Relaxed structures: P21/m HfS3(001) on P2/c NiWO4(120)

3 cells of HfS3(001) on 1 of NiWO4(120), with [100] along [001]; the film is strained by −0.5% and −4.0% in the plane and +1.3% along its normal. The learned potential PET-MAD placed the film on the substrate, for up to three pairs of terminations. DFT then relaxed up to 6 Å on each side of the interface, with the rest of the substrate held and the rest of the film rigid, and the same atoms of each slab alone.

The interface (18 Hf, 16 Ni, 64 O, 54 S and 16 W atoms), relaxed in r2SCAN+rVV10:
168
Lattice="4.89 0 0 -0.0401 10.7144 0 0 0 60.48" pbc="T T F"
O 0.711 5.124 7.214
O 4.346 8.455 7.331
Ni 0.626 6.974 7.779
O 1.527 2.332 8.173
W 1.45 4.073 8.462
O 2.759 10.478 8.479
O 3.063 4.756 8.626
O 2.135 7.769 8.766
W 3.605 9.003 8.857
Ni 1.275 0.723 9.419
O 4.682 7.123 9.684
O 0.288 9.588 9.736
O 4.431 1.648 9.904
O 0.574 4.386 9.996
Ni 3.745 5.429 10.373
W 1.246 7.885 10.714
O 2.782 8.948 10.841
O 2.957 3.675 11.144
O 2.008 6.321 11.106
O 2.145 1.015 11.263
W 3.71 2.065 11.439
Ni 1.262 4.473 11.955
O 0.451 8.313 12.249
O 4.605 0.383 12.329
O 4.434 5.591 12.325
O 0.374 2.723 12.357
Ni 3.644 9.368 12.713
W 1.253 1.059 13.224
O 2.817 2.132 13.415
O 2.912 7.599 13.564
O 1.978 10.174 13.558
O 2.114 4.926 13.707
W 3.678 6 13.898
Ni 1.222 8.422 14.311
O 4.559 4.284 14.745
O 4.423 9.459 14.714
O 0.487 1.475 14.804
O 0.351 6.651 14.772
Ni 3.688 2.512 15.207
W 1.232 4.935 15.62
O 2.796 6.008 15.811
O 2.932 0.761 15.96
O 1.998 3.336 15.954
O 2.094 8.802 16.102
W 3.657 9.876 16.294
Ni 1.242 1.584 16.707
O 4.444 2.621 17.11
O 4.538 8.16 17.141
O 0.467 5.351 17.2
O 0.332 10.527 17.168
Ni 3.667 6.388 17.602
W 1.212 8.811 18.016
O 2.776 9.884 18.207
O 1.978 7.212 18.35
O 2.912 4.637 18.356
O 2.113 1.964 18.499
W 3.678 3.037 18.69
Ni 1.222 5.46 19.103
O 4.559 1.322 19.537
O 4.423 6.497 19.506
O 0.351 3.688 19.564
O 0.447 9.227 19.596
Ni 3.647 10.264 19.998
W 1.232 1.973 20.412
O 2.796 3.046 20.603
O 1.998 0.373 20.746
O 2.892 8.513 20.752
O 2.094 5.84 20.894
W 3.647 6.891 21.081
Ni 1.199 9.338 21.526
O 4.524 5.228 21.936
O 0.447 2.378 21.981
O 0.325 7.581 21.961
O 4.418 10.382 22.022
Ni 3.63 3.457 22.371
W 1.184 5.911 22.873
O 2.762 6.946 23.057
O 2.872 1.663 23.18
O 1.96 4.29 23.165
O 2.035 9.757 23.398
W 3.634 0.078 23.564
Ni 1.139 2.533 23.87
O 4.369 3.591 24.232
O 0.411 6.321 24.391
O 4.533 9.073 24.455
O 0.193 0.84 24.632
Ni 3.632 7.241 24.889
W 1.217 9.657 25.365
O 2.755 0.152 25.503
O 1.843 3.125 25.609
W 3.436 3.872 25.743
O 2.072 8.172 25.722
O 3.302 5.619 26.062
Ni 4.215 0.965 26.599
O 0.391 10.098 26.885
O 4.235 2.873 26.992
S 3.088 0.987 29.094
S 1.125 4.618 29.172
S 3.06 8.165 29.171
S 1.02 1.071 29.337
S 3.204 4.635 29.345
S 0.982 8.173 29.305
Hf 2.119 2.849 30.8
Hf 2.081 6.404 30.806
Hf 2.067 9.945 30.788
S 4.554 2.825 31.766
S 4.528 6.4 31.778
S 4.514 9.967 31.764
S 2.115 1.038 32.662
S 2.086 4.609 32.682
S 2.08 8.188 32.682
Hf 4.551 1.04 33.643
Hf 4.537 4.611 33.643
Hf 4.524 8.182 33.643
S 0.684 2.809 35.206
S 3.502 2.847 35.197
S 0.671 6.381 35.206
S 3.489 6.419 35.197
S 0.657 9.952 35.206
S 3.475 9.99 35.197
S 1.999 1.024 38.285
S 4.819 1.047 38.295
S 1.986 4.596 38.285
S 4.806 4.619 38.295
S 1.973 8.167 38.285
S 4.793 8.19 38.295
Hf 0.963 2.822 39.849
Hf 0.95 6.394 39.849
Hf 0.936 9.965 39.849
S 3.41 2.825 40.807
S 3.397 6.396 40.807
S 3.383 9.968 40.807
S 0.973 1.036 41.715
S 0.96 4.608 41.715
S 0.947 8.179 41.715
Hf 3.42 1.04 42.674
Hf 3.406 4.611 42.674
Hf 3.393 8.182 42.674
S 2.371 2.847 44.228
S 4.443 2.809 44.236
S 2.357 6.419 44.228
S 4.43 6.381 44.236
S 2.344 9.99 44.228
S 4.416 9.952 44.236
S 0.868 1.024 47.315
S 3.688 1.047 47.326
S 0.855 4.596 47.315
S 3.675 4.619 47.326
S 0.842 8.167 47.315
S 3.662 8.19 47.326
Hf 4.722 2.822 48.88
Hf 4.709 6.394 48.88
Hf 4.695 9.965 48.88
S 2.278 2.821 49.832
S 2.265 6.392 49.832
S 2.251 9.964 49.832
S 4.729 1.035 50.736
S 4.716 4.607 50.736
S 4.703 8.178 50.736
Hf 2.285 1.037 51.692
Hf 2.272 4.608 51.692
Hf 2.258 8.18 51.692
S 1.232 2.83 53.239
S 1.219 6.402 53.239
S 1.206 9.973 53.239
S 3.306 2.814 53.255
S 3.292 6.385 53.255
S 3.279 9.957 53.255

The strained slab of P21/m HfS3(001) alone (18 Hf and 54 S atoms), relaxed in r2SCAN+rVV10:
72
Lattice="4.89 0 0 -0.0401 10.7144 0 0 0 38.4" pbc="T T F"
S 1.043 1.038 7.195
S 3.126 1.043 7.179
S 1.033 4.61 7.191
S 3.117 4.614 7.183
S 1.018 8.182 7.193
S 3.101 8.185 7.181
Hf 2.085 2.826 8.745
Hf 2.071 6.398 8.745
Hf 2.058 9.969 8.745
S 4.53 2.826 9.712
S 4.516 6.398 9.712
S 4.503 9.969 9.712
S 2.092 1.041 10.619
S 2.078 4.612 10.619
S 2.065 8.183 10.619
Hf 4.537 1.04 11.584
Hf 4.523 4.611 11.584
Hf 4.51 8.183 11.584
S 0.67 2.81 13.146
S 3.488 2.848 13.138
S 0.657 6.381 13.146
S 3.474 6.419 13.138
S 0.643 9.953 13.146
S 3.461 9.991 13.138
S 1.985 1.025 16.226
S 4.806 1.048 16.236
S 1.972 4.596 16.226
S 4.792 4.619 16.236
S 1.958 8.168 16.226
S 4.779 8.19 16.236
Hf 0.949 2.822 17.79
Hf 0.936 6.394 17.79
Hf 0.922 9.965 17.79
S 3.396 2.825 18.747
S 3.383 6.396 18.747
S 3.369 9.968 18.747
S 0.959 1.037 19.655
S 0.946 4.608 19.655
S 0.933 8.18 19.655
Hf 3.406 1.04 20.615
Hf 3.392 4.611 20.615
Hf 3.379 8.183 20.615
S 2.357 2.848 22.169
S 4.429 2.81 22.177
S 2.344 6.419 22.169
S 4.416 6.381 22.177
S 2.33 9.991 22.169
S 4.402 9.953 22.177
S 0.854 1.025 25.256
S 3.675 1.048 25.267
S 0.841 4.596 25.256
S 3.661 4.619 25.267
S 0.828 8.168 25.256
S 3.648 8.19 25.267
Hf 4.708 2.822 26.821
Hf 4.695 6.394 26.821
Hf 4.681 9.965 26.821
S 2.264 2.821 27.773
S 2.251 6.392 27.773
S 2.237 9.964 27.773
S 4.715 1.036 28.676
S 4.702 4.607 28.676
S 4.689 8.178 28.676
Hf 2.271 1.037 29.633
Hf 2.258 4.609 29.633
Hf 2.244 8.18 29.633
S 1.218 2.83 31.18
S 3.292 2.814 31.195
S 1.205 6.402 31.18
S 3.278 6.385 31.195
S 1.192 9.973 31.18
S 3.265 9.957 31.195
